Relaxed structures from a DFT study of interstitial He at the coherent twin boundary on (111) in BN (F-43m)

They can include metastable forms and reference structures, such as a clean host or a free molecule. Learned potentials proposed many of the starting structures, and made any amorphous part.

A guest at one site (B192HeN192), relaxed in r2SCAN:
385
Lattice="7.6573 -4.4209 0 0 8.8419 0 0 0 33.382" pbc="T T T"
N 3.831 -2.212 1.542
N 6.377 -2.202 1.536
N 0 0 1.459
N 2.561 -0.001 1.536
N 5.105 0 1.541
N 1.28 2.219 1.536
N 3.826 2.209 1.542
N 6.375 2.203 1.536
N 0 4.424 1.542
N 2.552 4.421 1.541
N 5.095 4.42 1.536
N 1.281 6.624 1.536
B 1.307 -0.755 2.038
B 0 1.51 2.038
B 6.349 3.666 2.038
B 5.105 -2.948 2.065
B 3.835 -0.739 2.065
B 6.379 -0.73 2.065
B 2.551 1.473 2.065
B 5.099 1.469 2.065
B 1.277 3.691 2.065
B 3.822 3.682 2.065
B 0 5.895 2.065
B 2.557 5.89 2.065
He 0 0 3.104
N 5.098 -2.944 3.633
N 3.84 -0.74 3.633
N 6.378 -0.726 3.633
N 2.558 1.477 3.633
N 5.096 1.465 3.633
N 1.279 3.695 3.633
N 3.817 3.681 3.633
N 0 5.887 3.633
N 2.56 5.886 3.633
N 1.342 -0.775 3.659
N 0 1.549 3.659
N 6.315 3.646 3.658
B 6.351 -3.667 4.179
B 2.578 -1.489 4.164
B 5.108 -1.469 4.154
B 3.831 0.731 4.154
B 6.375 0.737 4.154
B 1.306 0.754 4.179
B 5.078 2.932 4.164
B 0 2.977 4.164
B 2.549 2.952 4.154
B 1.282 5.158 4.154
B 3.825 5.152 4.154
B 0 7.333 4.179
N 6.376 -3.682 5.728
N 2.562 -1.479 5.729
N 5.107 -1.473 5.721
N 1.281 0.739 5.728
N 3.828 0.734 5.721
N 6.379 0.738 5.721
N 2.55 2.948 5.721
N 5.095 2.942 5.729
N 0 2.958 5.729
N 1.278 5.159 5.721
N 3.829 5.155 5.721
N 0 7.363 5.728
B 3.832 -2.213 6.246
B 6.381 -2.205 6.246
B 0 0 6.241
B 2.557 -0.003 6.246
B 5.105 0 6.242
B 1.275 2.216 6.246
B 3.825 2.208 6.246
B 6.376 2.208 6.246
B 0 4.425 6.246
B 2.552 4.421 6.242
B 5.1 4.418 6.246
B 1.281 6.629 6.246
N 3.831 -2.212 7.808
N 6.381 -2.209 7.807
N 0 0 7.804
N 2.553 -0.001 7.807
N 5.105 0 7.805
N 1.276 2.212 7.807
N 3.826 2.209 7.808
N 6.379 2.21 7.807
N 0 4.424 7.808
N 2.552 4.421 7.805
N 5.103 4.42 7.807
N 1.277 6.631 7.807
B 5.105 -2.948 8.332
B 1.277 -0.737 8.33
B 3.829 -0.738 8.331
B 6.381 -0.736 8.331
B 0 1.474 8.33
B 2.552 1.473 8.332
B 5.103 1.473 8.331
B 1.276 3.685 8.331
B 3.827 3.683 8.331
B 6.38 3.684 8.33
B 0 5.895 8.332
B 2.553 5.894 8.331
N 5.105 -2.948 9.906
N 1.276 -0.737 9.905
N 3.829 -0.737 9.906
N 6.381 -0.737 9.906
N 0 1.473 9.905
N 2.552 1.473 9.906
N 5.104 1.473 9.906
N 1.276 3.684 9.906
N 3.828 3.684 9.906
N 6.381 3.684 9.905
N 0 5.895 9.906
N 2.553 5.894 9.906
B 3.829 -2.211 10.429
B 6.381 -2.211 10.429
B 0 0 10.428
B 2.552 0 10.429
B 5.105 0 10.429
B 1.276 2.21 10.429
B 3.828 2.21 10.429
B 6.381 2.21 10.429
B 0 4.421 10.429
B 2.552 4.421 10.429
B 5.105 4.421 10.429
B 1.276 6.631 10.429
N 3.828 -2.211 11.99
N 6.381 -2.211 11.99
N 0 0 11.99
N 2.552 0 11.99
N 5.105 0 11.99
N 1.276 2.21 11.99
N 3.828 2.21 11.99
N 6.381 2.21 11.99
N 0 4.421 11.99
N 2.552 4.421 11.99
N 5.105 4.421 11.99
N 1.276 6.631 11.99
B 6.381 -3.684 12.51
B 2.552 -1.474 12.511
B 5.105 -1.474 12.511
B 1.276 0.737 12.51
B 3.828 0.737 12.511
B 6.381 0.737 12.511
B 0 2.947 12.511
B 2.552 2.947 12.511
B 5.105 2.947 12.511
B 1.276 5.158 12.511
B 3.828 5.158 12.511
B 0 7.368 12.51
N 6.381 -3.684 14.073
N 2.552 -1.474 14.073
N 5.105 -1.474 14.073
N 1.276 0.737 14.073
N 3.828 0.737 14.073
N 6.381 0.737 14.073
N 0 2.947 14.073
N 2.552 2.947 14.073
N 5.105 2.947 14.073
N 1.276 5.158 14.073
N 3.828 5.158 14.073
N 0 7.368 14.073
B 5.105 -2.947 14.593
B 1.276 -0.737 14.593
B 3.828 -0.737 14.593
B 6.381 -0.737 14.593
B 0 1.473 14.593
B 2.552 1.473 14.593
B 5.105 1.473 14.593
B 1.276 3.684 14.593
B 3.828 3.684 14.593
B 6.381 3.684 14.593
B 0 5.894 14.593
B 2.552 5.894 14.593
N 5.105 -2.947 16.155
N 1.276 -0.737 16.155
N 3.828 -0.737 16.155
N 6.381 -0.737 16.155
N 0 1.473 16.155
N 2.552 1.473 16.155
N 5.105 1.473 16.155
N 1.276 3.684 16.155
N 3.828 3.684 16.155
N 6.381 3.684 16.155
N 0 5.894 16.155
N 2.552 5.894 16.155
B 3.828 -2.211 16.675
B 6.381 -2.211 16.675
B 0 0 16.675
B 2.552 0 16.675
B 5.105 0 16.675
B 1.276 2.21 16.675
B 3.828 2.21 16.675
B 6.381 2.21 16.675
B 0 4.421 16.675
B 2.552 4.421 16.675
B 5.105 4.421 16.675
B 1.276 6.631 16.675
N 3.828 -2.211 18.238
N 6.381 -2.211 18.238
N 0 0 18.238
N 2.552 0 18.238
N 5.105 0 18.238
N 1.276 2.21 18.238
N 3.828 2.21 18.238
N 6.381 2.21 18.238
N 0 4.421 18.238
N 2.552 4.421 18.238
N 5.105 4.421 18.238
N 1.276 6.631 18.238
B 6.381 -3.684 18.758
B 2.552 -1.474 18.758
B 5.105 -1.474 18.758
B 1.276 0.737 18.758
B 3.828 0.737 18.758
B 6.381 0.737 18.758
B 0 2.947 18.758
B 2.552 2.947 18.758
B 5.105 2.947 18.758
B 1.276 5.158 18.758
B 3.828 5.158 18.758
B 0 7.368 18.758
N 6.381 -3.684 20.32
N 2.552 -1.474 20.32
N 5.105 -1.474 20.32
N 1.276 0.737 20.32
N 3.828 0.737 20.32
N 6.381 0.737 20.32
N 0 2.947 20.32
N 2.552 2.947 20.32
N 5.105 2.947 20.32
N 1.276 5.158 20.32
N 3.828 5.158 20.32
N 0 7.368 20.32
B 5.105 -2.947 20.84
B 1.276 -0.737 20.84
B 3.828 -0.737 20.84
B 6.381 -0.737 20.84
B 0 1.473 20.84
B 2.552 1.473 20.84
B 5.105 1.473 20.84
B 1.276 3.684 20.84
B 3.828 3.684 20.84
B 6.381 3.684 20.84
B 0 5.894 20.84
B 2.552 5.894 20.84
N 5.105 -2.947 22.402
N 1.276 -0.737 22.402
N 3.828 -0.737 22.402
N 6.381 -0.737 22.402
N 0 1.473 22.402
N 2.552 1.473 22.402
N 5.105 1.473 22.402
N 1.276 3.684 22.402
N 3.828 3.684 22.402
N 6.381 3.684 22.402
N 0 5.894 22.402
N 2.552 5.894 22.402
B 3.828 -2.211 22.922
B 6.381 -2.211 22.922
B 0 0 22.922
B 2.552 0 22.922
B 5.105 0 22.922
B 1.276 2.21 22.922
B 3.828 2.21 22.922
B 6.381 2.21 22.922
B 0 4.421 22.922
B 2.552 4.421 22.922
B 5.105 4.421 22.922
B 1.276 6.631 22.922
N 3.828 -2.211 24.484
N 6.381 -2.211 24.484
N 0 0 24.484
N 2.552 0 24.484
N 5.105 0 24.484
N 1.276 2.21 24.484
N 3.828 2.21 24.484
N 6.381 2.21 24.484
N 0 4.421 24.484
N 2.552 4.421 24.484
N 5.105 4.421 24.484
N 1.276 6.631 24.484
B 6.381 -3.684 25.009
B 2.552 -1.474 25.009
B 5.105 -1.474 25.009
B 1.276 0.737 25.009
B 3.828 0.737 25.009
B 6.381 0.737 25.009
B 0 2.947 25.009
B 2.552 2.947 25.009
B 5.105 2.947 25.009
B 1.276 5.158 25.009
B 3.828 5.158 25.009
B 0 7.368 25.009
N 6.381 -3.684 26.583
N 2.552 -1.474 26.583
N 5.104 -1.474 26.583
N 1.276 0.737 26.583
N 3.828 0.737 26.583
N 6.381 0.737 26.583
N 0 2.947 26.583
N 2.552 2.947 26.583
N 5.105 2.947 26.583
N 1.276 5.157 26.583
N 3.828 5.158 26.583
N 0 7.368 26.583
B 3.828 -2.21 27.106
B 6.381 -2.211 27.106
B 0 0 27.107
B 2.552 0 27.106
B 5.105 0 27.107
B 1.276 2.21 27.106
B 3.829 2.211 27.106
B 6.381 2.21 27.106
B 0 4.42 27.106
B 2.552 4.421 27.107
B 5.104 4.421 27.106
B 1.276 6.631 27.106
N 3.828 -2.21 28.667
N 6.38 -2.21 28.667
N 0 0 28.667
N 2.552 0 28.667
N 5.105 0 28.668
N 1.276 2.21 28.667
N 3.829 2.211 28.667
N 6.381 2.21 28.667
N 0 4.42 28.667
N 2.552 4.421 28.668
N 5.104 4.421 28.667
N 1.276 6.631 28.667
B 5.103 -2.947 29.187
B 1.276 -0.737 29.188
B 3.828 -0.737 29.188
B 6.381 -0.737 29.188
B 0 1.474 29.188
B 2.553 1.474 29.187
B 5.105 1.474 29.188
B 1.276 3.684 29.188
B 3.829 3.684 29.188
B 6.38 3.684 29.188
B 0 5.893 29.187
B 2.552 5.895 29.188
N 5.102 -2.946 30.748
N 1.277 -0.737 30.749
N 0 1.474 30.749
N 2.554 1.475 30.748
N 6.38 3.684 30.749
N 0 5.892 30.748
N 3.828 -0.736 30.751
N 6.38 -0.737 30.751
N 5.105 1.473 30.751
N 1.276 3.683 30.751
N 3.829 3.685 30.751
N 2.551 5.894 30.751
B 6.377 -3.682 31.267
B 2.552 -1.474 31.271
B 5.103 -1.473 31.271
B 1.279 0.739 31.267
B 3.829 0.738 31.271
B 6.381 0.735 31.271
B 0 2.947 31.271
B 2.553 2.948 31.271
B 5.105 2.947 31.271
B 1.276 5.156 31.271
B 3.827 5.158 31.271
B 0 7.364 31.267
N 6.375 -3.681 32.823
N 2.553 -1.474 32.835
N 5.103 -1.473 32.835
N 1.282 0.74 32.823
N 3.83 0.738 32.835
N 6.381 0.735 32.835
N 0 2.948 32.835
N 2.554 2.948 32.835
N 5.104 2.947 32.835
N 1.276 5.156 32.835
N 3.827 5.159 32.835
N 0 7.362 32.823
B 0 0 33.325
B 3.828 -2.211 33.358
B 6.378 -2.209 33.352
B 2.555 0.001 33.352
B 5.105 0 33.357
B 1.279 2.212 33.352
B 3.828 2.21 33.358
B 6.381 2.207 33.352
B 0 4.421 33.358
B 2.552 4.421 33.357
B 5.102 4.422 33.352
B 1.276 6.628 33.352

A guest at one site (B192HeN192), relaxed in r2SCAN:
385
Lattice="7.6573 -4.4209 0 0 8.8419 0 0 0 33.382" pbc="T T T"
He 2.552 1.473 0.505
N 6.375 -2.209 1.547
N 0.002 0.001 1.547
N 5.103 0.001 1.547
N 7.653 0.004 1.547
N 6.387 2.212 1.547
N 2.552 4.419 1.547
N 5.109 4.425 1.547
N 1.275 6.625 1.547
N 3.83 6.625 1.547
N 2.552 -0.035 1.572
N 1.246 2.227 1.572
N 3.858 2.227 1.572
B 5.105 -2.948 2.069
B 7.649 -2.943 2.076
B 3.829 -0.746 2.076
B 6.377 -0.735 2.069
B 2.552 1.473 2.127
B 5.113 1.478 2.076
B 1.268 3.689 2.076
B 3.836 3.689 2.076
B 6.385 3.686 2.069
B 0 5.894 2.069
B 2.552 5.89 2.069
B 1.276 8.095 2.076
N 5.105 -2.948 3.635
N 7.654 -2.949 3.64
N 3.832 -0.74 3.64
N 6.381 -0.737 3.635
N 5.108 1.472 3.64
N 1.276 3.688 3.64
N 3.829 3.688 3.64
N 6.381 3.684 3.635
N 0 5.894 3.635
N 2.552 5.895 3.635
N 1.273 8.102 3.64
N 2.552 1.473 3.655
B 5.106 -1.475 4.158
B 7.656 -1.473 4.158
B 1.27 0.733 4.164
B 3.835 0.733 4.164
B 6.383 0.736 4.158
B 5.106 2.948 4.158
B 7.656 2.946 4.158
B 2.552 2.954 4.164
B 1.276 5.159 4.158
B 3.829 5.159 4.158
B 6.379 5.157 4.158
B 2.552 7.367 4.158
N 2.552 -1.474 5.721
N 5.106 -1.474 5.721
N 1.275 0.736 5.723
N 3.83 0.736 5.723
N 6.382 0.736 5.721
N 0 2.947 5.721
N 2.552 2.949 5.723
N 5.105 2.947 5.721
N 7.656 2.946 5.721
N 1.276 5.159 5.721
N 3.829 5.159 5.721
N 6.38 5.157 5.721
B 3.829 -2.211 6.242
B 6.381 -2.211 6.242
B 2.552 -0.001 6.242
B 5.106 -0.001 6.243
B 1.275 2.211 6.242
B 3.829 2.211 6.242
B 6.381 2.21 6.242
B 0 4.421 6.242
B 2.552 4.422 6.243
B 5.104 4.421 6.242
B 7.656 4.42 6.243
B 1.276 6.631 6.242
N 3.829 -2.211 7.804
N 6.381 -2.211 7.804
N 2.552 0 7.804
N 5.105 -0.001 7.804
N 1.276 2.21 7.804
N 3.829 2.21 7.804
N 6.381 2.21 7.804
N 0 4.421 7.804
N 2.552 4.421 7.804
N 5.105 4.421 7.804
N 1.276 6.631 7.804
N -0.001 8.841 7.804
B 5.105 -2.948 8.329
B 1.276 -0.737 8.329
B 3.829 -0.737 8.329
B 6.381 -0.737 8.329
B 0 1.473 8.329
B 2.552 1.473 8.328
B 5.105 1.473 8.329
B 1.276 3.684 8.329
B 3.829 3.684 8.329
B 6.381 3.684 8.329
B 0 5.894 8.329
B 2.552 5.895 8.329
N 5.105 -2.948 9.904
N 1.276 -0.737 9.904
N 3.829 -0.737 9.904
N 6.381 -0.737 9.904
N 0 1.473 9.904
N 2.552 1.473 9.903
N 5.105 1.473 9.904
N 1.276 3.684 9.904
N 3.829 3.684 9.904
N 6.381 3.684 9.904
N 0 5.894 9.904
N 2.552 5.894 9.904
B 3.829 -2.211 10.427
B 6.381 -2.211 10.427
B 0 0 10.427
B 2.552 0 10.427
B 5.105 0 10.427
B 1.276 2.21 10.427
B 3.829 2.21 10.427
B 6.381 2.21 10.427
B 0 4.421 10.427
B 2.552 4.421 10.427
B 5.105 4.421 10.427
B 1.276 6.631 10.427
N 3.829 -2.211 11.988
N 6.381 -2.211 11.988
N 0 0 11.988
N 2.552 0 11.988
N 5.105 0 11.988
N 1.276 2.21 11.988
N 3.829 2.21 11.988
N 6.381 2.21 11.988
N 0 4.421 11.988
N 2.552 4.421 11.988
N 5.105 4.421 11.988
N 1.276 6.631 11.988
B 6.381 -3.684 12.509
B 2.552 -1.474 12.509
B 5.105 -1.474 12.509
B 1.276 0.737 12.509
B 3.829 0.737 12.509
B 6.381 0.737 12.509
B 0 2.947 12.509
B 2.552 2.947 12.509
B 5.105 2.947 12.509
B 1.276 5.157 12.509
B 3.829 5.157 12.509
B 0 7.368 12.509
N 6.381 -3.684 14.071
N 2.552 -1.474 14.071
N 5.105 -1.474 14.071
N 1.276 0.737 14.071
N 3.829 0.737 14.071
N 6.381 0.737 14.071
N 0 2.947 14.071
N 2.552 2.947 14.071
N 5.105 2.947 14.071
N 1.276 5.157 14.071
N 3.829 5.157 14.071
N 0 7.368 14.071
B 5.105 -2.948 14.591
B 1.276 -0.737 14.591
B 3.829 -0.737 14.591
B 6.381 -0.737 14.591
B 0 1.473 14.591
B 2.552 1.473 14.591
B 5.105 1.473 14.591
B 1.276 3.684 14.591
B 3.829 3.684 14.591
B 6.381 3.684 14.591
B 0 5.894 14.591
B 2.552 5.894 14.591
N 5.105 -2.948 16.154
N 1.276 -0.737 16.154
N 3.829 -0.737 16.154
N 6.381 -0.737 16.154
N 0 1.473 16.154
N 2.552 1.473 16.154
N 5.105 1.473 16.154
N 1.276 3.684 16.154
N 3.829 3.684 16.154
N 6.381 3.684 16.154
N 0 5.894 16.154
N 2.552 5.894 16.154
B 3.829 -2.211 16.674
B 6.381 -2.211 16.674
B 0 0 16.674
B 2.552 0 16.674
B 5.105 0 16.674
B 1.276 2.21 16.674
B 3.829 2.21 16.674
B 6.381 2.21 16.674
B 0 4.421 16.674
B 2.552 4.421 16.674
B 5.105 4.421 16.674
B 1.276 6.631 16.674
N 3.829 -2.211 18.236
N 6.381 -2.211 18.236
N 0 0 18.236
N 2.552 0 18.236
N 5.105 0 18.236
N 1.276 2.21 18.236
N 3.829 2.21 18.236
N 6.381 2.21 18.236
N 0 4.421 18.236
N 2.552 4.421 18.236
N 5.105 4.421 18.236
N 1.276 6.631 18.236
B 6.381 -3.684 18.757
B 2.552 -1.474 18.757
B 5.105 -1.474 18.757
B 1.276 0.737 18.757
B 3.829 0.737 18.757
B 6.381 0.737 18.757
B 0 2.947 18.757
B 2.552 2.947 18.757
B 5.105 2.947 18.757
B 1.276 5.157 18.757
B 3.829 5.157 18.757
B 0 7.368 18.757
N 6.381 -3.684 20.319
N 2.552 -1.474 20.319
N 5.105 -1.474 20.319
N 1.276 0.737 20.319
N 3.829 0.737 20.319
N 6.381 0.737 20.319
N 0 2.947 20.319
N 2.552 2.947 20.319
N 5.105 2.947 20.319
N 1.276 5.157 20.319
N 3.829 5.157 20.319
N 0 7.368 20.319
B 5.105 -2.948 20.839
B 1.276 -0.737 20.839
B 3.829 -0.737 20.839
B 6.381 -0.737 20.839
B 0 1.473 20.839
B 2.552 1.473 20.839
B 5.105 1.473 20.839
B 1.276 3.684 20.839
B 3.829 3.684 20.839
B 6.381 3.684 20.839
B 0 5.894 20.839
B 2.552 5.894 20.839
N 5.105 -2.948 22.402
N 1.276 -0.737 22.402
N 3.829 -0.737 22.402
N 6.381 -0.737 22.402
N 0 1.473 22.402
N 2.552 1.473 22.402
N 5.105 1.473 22.402
N 1.276 3.684 22.402
N 3.829 3.684 22.402
N 6.381 3.684 22.402
N 0 5.894 22.402
N 2.552 5.894 22.402
B 3.829 -2.211 22.922
B 6.381 -2.211 22.922
B 0 0 22.922
B 2.552 0 22.922
B 5.105 0 22.922
B 1.276 2.21 22.922
B 3.829 2.21 22.922
B 6.381 2.21 22.922
B 0 4.421 22.922
B 2.552 4.421 22.922
B 5.105 4.421 22.922
B 1.276 6.631 22.922
N 3.829 -2.211 24.484
N 6.381 -2.211 24.484
N 0 0 24.484
N 2.552 0 24.484
N 5.105 0 24.484
N 1.276 2.21 24.484
N 3.829 2.21 24.484
N 6.381 2.21 24.484
N 0 4.421 24.484
N 2.552 4.421 24.484
N 5.105 4.421 24.484
N 1.276 6.631 24.484
B 6.381 -3.684 25.008
B 2.552 -1.474 25.009
B 5.105 -1.474 25.008
B 1.276 0.737 25.009
B 3.829 0.737 25.009
B 6.381 0.737 25.008
B 0 2.947 25.009
B 2.552 2.947 25.009
B 5.105 2.947 25.009
B 1.276 5.157 25.008
B 3.829 5.157 25.008
B 0 7.368 25.008
N 6.381 -3.684 26.583
N 2.552 -1.474 26.584
N 5.105 -1.474 26.583
N 1.276 0.737 26.584
N 3.828 0.737 26.584
N 6.381 0.737 26.583
N 0 2.947 26.584
N 2.552 2.947 26.584
N 5.105 2.947 26.584
N 1.276 5.157 26.583
N 3.829 5.157 26.583
N 0 7.368 26.583
B 6.381 -2.21 27.106
B 0 0 27.106
B 2.552 0 27.107
B 5.105 0 27.106
B 1.276 2.21 27.107
B 3.829 2.21 27.107
B 6.381 2.21 27.106
B -0.001 4.421 27.106
B 2.552 4.42 27.106
B 5.105 4.421 27.106
B 1.276 6.631 27.106
B 3.829 6.631 27.106
N 6.38 -2.21 28.667
N 0 0 28.668
N 2.552 -0.001 28.669
N 5.104 0 28.668
N 7.656 0 28.667
N 1.276 2.21 28.669
N 3.829 2.21 28.669
N 6.382 2.211 28.667
N 2.552 4.42 28.668
N 5.106 4.421 28.667
N 1.276 6.63 28.667
N 3.828 6.63 28.667
B 5.105 -2.948 29.189
B 7.656 -2.947 29.188
B 3.828 -0.739 29.188
B 6.379 -0.736 29.188
B 2.552 1.473 29.192
B 5.106 1.474 29.188
B 1.275 3.684 29.188
B 3.83 3.684 29.188
B 6.383 3.685 29.188
B 0 5.894 29.189
B 2.552 5.892 29.188
B 1.276 8.103 29.188
N 7.653 -2.946 30.749
N 3.829 -0.741 30.749
N 5.109 1.475 30.749
N 1.273 3.686 30.749
N 3.832 3.686 30.749
N 1.276 8.1 30.749
N 5.105 -2.948 30.753
N 6.378 -0.736 30.751
N 2.552 1.473 30.755
N 6.384 3.685 30.751
N 0 5.894 30.752
N 2.552 5.891 30.751
B 6.38 -3.683 31.274
B 5.104 -1.476 31.274
B 7.652 -1.471 31.267
B 1.269 0.732 31.269
B 3.836 0.732 31.269
B 6.382 0.738 31.274
B 5.11 2.95 31.267
B 2.552 2.955 31.269
B 1.274 5.158 31.274
B 3.83 5.158 31.274
B 0.001 7.366 31.274
B 2.552 7.362 31.267
N 6.377 -3.683 32.84
N 5.105 -1.478 32.84
N 7.641 -1.465 32.834
N 1.247 0.72 32.817
N 3.858 0.72 32.817
N 6.385 0.738 32.84
N 2.552 2.981 32.817
N 5.121 2.956 32.834
N 1.273 5.16 32.84
N 3.832 5.16 32.84
N 2.552 7.35 32.834
N 0 7.364 32.84
B 2.552 -0.054 33.344
B 1.23 2.237 33.344
B 3.875 2.237 33.344
B 6.373 -2.212 33.364
B 5.112 -0.004 33.358
B 7.654 0.007 33.364
B 6.389 2.209 33.364
B 2.552 4.428 33.358
B 5.108 4.428 33.364
B 7.651 4.417 33.358
B 1.271 6.624 33.364
B 3.833 6.624 33.364
